Relaxed surfaces of ThZrSb (I4/mmm)

Miller indices refer to the conventional cell with roughly a = 4.4 Å, c = 16.6 Å. A slab's termination, or an adsorbate's site, needn't be the most stable one. Unless it was free, the lattice is the bulk crystal's, which may come from another functional.

A (001) slab with N added as an adsorbate (1 N, 4 Sb, 4 Th and 4 Zr atoms), relaxed in RPBE with the first 8 atoms held:
13
Lattice="4.4046 4.4046 0 -4.4046 4.4046 0 0 0 21.625" pbc="T T F"
Th 0 0 6.872
Th 0 4.405 6.872
Sb -2.202 2.202 7.413
Sb 2.202 2.202 7.413
Zr 0 2.202 9.562
Zr -2.202 4.405 9.562
Zr 2.202 4.405 9.562
Zr 0 6.607 9.562
Sb -1.974 6.607 11.742
Sb 1.974 6.607 11.742
Th 0 0.381 12.81
Th 0 4.024 12.81
N 0 2.202 13.881

A (001) slab (4 Sb, 4 Th and 4 Zr atoms), relaxed in RPBE with the first 8 atoms held:
12
Lattice="4.4046 4.4046 0 -4.4046 4.4046 0 0 0 21.625" pbc="T T F"
Th 0 0 6.872
Th 0 4.405 6.872
Sb -2.202 2.202 7.413
Sb 2.202 2.202 7.413
Zr 0 2.202 9.562
Zr -2.202 4.405 9.562
Zr 2.202 4.405 9.562
Zr 0 6.607 9.562
Sb -2.201 2.202 11.713
Sb 2.201 2.202 11.713
Th 0 0 12.245
Th 0 4.405 12.245
